Relaxed structures from a DFT study of Bi on Ir's site in Ir (Fm-3m)

They can include metastable forms and reference structures, such as a clean host or a free molecule. Learned potentials proposed many of the starting structures, and made any amorphous part.

A periodic cell (BiIr215), relaxed in r2SCAN:
216
Lattice="0 11.5368 11.5368 11.5368 0 11.5368 11.5368 11.5368 0" pbc="T T T"
Bi 0 0 0
Ir 1.973 1.973 0
Ir 3.867 3.867 0
Ir 5.768 5.768 0
Ir 7.67 7.67 0
Ir 9.564 9.564 0
Ir 3.854 1.928 1.928
Ir 5.771 3.846 1.925
Ir 1.928 3.854 1.928
Ir 3.846 5.771 1.925
Ir 7.691 5.765 1.925
Ir 5.765 7.691 1.925
Ir 9.609 7.683 1.928
Ir 7.683 9.609 1.928
Ir 1.973 0 1.973
Ir 0 1.973 1.973
Ir 11.537 9.564 1.973
Ir 9.564 11.537 1.973
Ir 5.771 1.925 3.846
Ir 3.847 3.847 3.847
Ir 7.691 3.846 3.846
Ir 1.925 5.771 3.846
Ir 5.768 5.768 3.847
Ir 9.611 5.765 3.846
Ir 3.846 7.691 3.846
Ir 7.69 7.69 3.847
Ir 5.765 9.611 3.846
Ir 11.537 11.537 3.842
Ir 3.867 0 3.867
Ir 1.928 1.928 3.854
Ir 0 3.867 3.867
Ir 11.537 7.67 3.867
Ir 9.609 9.609 3.854
Ir 13.465 9.609 3.854
Ir 7.67 11.537 3.867
Ir 9.609 13.465 3.854
Ir 5.768 0 5.768
Ir 3.846 1.925 5.771
Ir 7.691 1.925 5.765
Ir 1.925 3.846 5.771
Ir 5.768 3.847 5.768
Ir 9.611 3.846 5.765
Ir 0 5.768 5.768
Ir 3.847 5.768 5.768
Ir 7.69 5.768 5.768
Ir 11.537 5.768 5.768
Ir 1.925 7.691 5.765
Ir 5.768 7.69 5.768
Ir 9.611 7.691 5.771
Ir 13.462 7.691 5.771
Ir 3.846 9.611 5.765
Ir 7.691 9.611 5.771
Ir 11.537 9.614 5.77
Ir 15.382 9.611 5.771
Ir 5.768 11.537 5.768
Ir 9.614 11.537 5.77
Ir 13.46 11.537 5.77
Ir 7.691 13.462 5.771
Ir 11.537 13.46 5.77
Ir 9.611 15.382 5.771
Ir 7.67 0 7.67
Ir 5.765 1.925 7.691
Ir 9.609 1.928 7.683
Ir 3.846 3.846 7.691
Ir 7.69 3.847 7.69
Ir 11.537 3.867 7.67
Ir 1.925 5.765 7.691
Ir 5.768 5.768 7.69
Ir 9.611 5.771 7.691
Ir 13.462 5.771 7.691
Ir 0 7.67 7.67
Ir 3.847 7.69 7.69
Ir 7.691 7.691 7.691
Ir 11.537 7.693 7.693
Ir 15.383 7.691 7.691
Ir 1.928 9.609 7.683
Ir 5.771 9.611 7.691
Ir 9.614 9.614 7.692
Ir 13.459 9.614 7.692
Ir 17.302 9.611 7.691
Ir 3.867 11.537 7.67
Ir 7.693 11.537 7.693
Ir 11.537 11.537 7.693
Ir 15.381 11.537 7.693
Ir 5.771 13.462 7.691
Ir 9.614 13.459 7.692
Ir 13.459 13.459 7.692
Ir 7.691 15.383 7.691
Ir 11.537 15.381 7.693
Ir 9.611 17.302 7.691
Ir 9.564 0 9.564
Ir 7.683 1.928 9.609
Ir 11.537 1.973 9.564
Ir 5.765 3.846 9.611
Ir 9.609 3.854 9.609
Ir 13.465 3.854 9.609
Ir 3.846 5.765 9.611
Ir 7.691 5.771 9.611
Ir 11.537 5.77 9.614
Ir 15.382 5.771 9.611
Ir 1.928 7.683 9.609
Ir 5.771 7.691 9.611
Ir 9.614 7.692 9.614
Ir 13.459 7.692 9.614
Ir 17.302 7.691 9.611
Ir 0 9.564 9.564
Ir 3.854 9.609 9.609
Ir 7.692 9.614 9.614
Ir 11.537 9.614 9.614
Ir 15.381 9.614 9.614
Ir 19.22 9.609 9.609
Ir 1.973 11.537 9.564
Ir 5.77 11.537 9.614
Ir 9.614 11.537 9.614
Ir 13.459 11.537 9.614
Ir 17.303 11.537 9.614
Ir 3.854 13.465 9.609
Ir 7.692 13.459 9.614
Ir 11.537 13.459 9.614
Ir 15.381 13.459 9.614
Ir 5.771 15.382 9.611
Ir 9.614 15.381 9.614
Ir 13.459 15.381 9.614
Ir 7.691 17.302 9.611
Ir 11.537 17.303 9.614
Ir 9.609 19.22 9.609
Ir 9.564 1.973 11.537
Ir 11.537 3.842 11.537
Ir 7.67 3.867 11.537
Ir 5.768 5.768 11.537
Ir 9.614 5.77 11.537
Ir 13.46 5.77 11.537
Ir 3.867 7.67 11.537
Ir 7.693 7.693 11.537
Ir 11.537 7.693 11.537
Ir 15.381 7.693 11.537
Ir 1.973 9.564 11.537
Ir 5.77 9.614 11.537
Ir 9.614 9.614 11.537
Ir 13.459 9.614 11.537
Ir 17.303 9.614 11.537
Ir 3.842 11.537 11.537
Ir 7.693 11.537 11.537
Ir 11.537 11.537 11.537
Ir 15.38 11.537 11.537
Ir 19.231 11.537 11.537
Ir 5.77 13.46 11.537
Ir 9.614 13.459 11.537
Ir 13.459 13.459 11.537
Ir 17.303 13.46 11.537
Ir 7.693 15.381 11.537
Ir 11.537 15.38 11.537
Ir 15.381 15.381 11.537
Ir 9.614 17.303 11.537
Ir 13.46 17.303 11.537
Ir 11.537 19.231 11.537
Ir 9.609 3.854 13.465
Ir 7.691 5.771 13.462
Ir 11.537 5.77 13.46
Ir 5.771 7.691 13.462
Ir 9.614 7.692 13.459
Ir 13.459 7.692 13.459
Ir 3.854 9.609 13.465
Ir 7.692 9.614 13.459
Ir 11.537 9.614 13.459
Ir 15.381 9.614 13.459
Ir 5.77 11.537 13.46
Ir 9.614 11.537 13.459
Ir 13.459 11.537 13.459
Ir 17.303 11.537 13.46
Ir 7.692 13.459 13.459
Ir 11.537 13.459 13.459
Ir 15.381 13.459 13.459
Ir 19.22 13.465 13.465
Ir 9.614 15.381 13.459
Ir 13.459 15.381 13.459
Ir 17.302 15.382 13.462
Ir 11.537 17.303 13.46
Ir 15.382 17.302 13.462
Ir 13.465 19.22 13.465
Ir 9.611 5.771 15.382
Ir 7.691 7.691 15.383
Ir 11.537 7.693 15.381
Ir 5.771 9.611 15.382
Ir 9.614 9.614 15.381
Ir 13.459 9.614 15.381
Ir 7.693 11.537 15.381
Ir 11.537 11.537 15.38
Ir 15.381 11.537 15.381
Ir 9.614 13.459 15.381
Ir 13.459 13.459 15.381
Ir 17.302 13.462 15.382
Ir 11.537 15.381 15.381
Ir 15.383 15.383 15.383
Ir 19.227 15.384 15.384
Ir 13.462 17.302 15.382
Ir 17.305 17.305 15.383
Ir 15.384 19.227 15.384
Ir 9.611 7.691 17.302
Ir 7.691 9.611 17.302
Ir 11.537 9.614 17.303
Ir 9.614 11.537 17.303
Ir 13.46 11.537 17.303
Ir 11.537 13.46 17.303
Ir 15.382 13.462 17.302
Ir 13.462 15.382 17.302
Ir 17.305 15.383 17.305
Ir 15.383 17.305 17.305
Ir 19.227 17.305 17.305
Ir 17.305 19.227 17.305
Ir 9.609 9.609 19.22
Ir 11.537 11.537 19.231
Ir 13.465 13.465 19.22
Ir 15.384 15.384 19.227
Ir 17.305 17.305 19.227
Ir 19.227 19.227 19.227
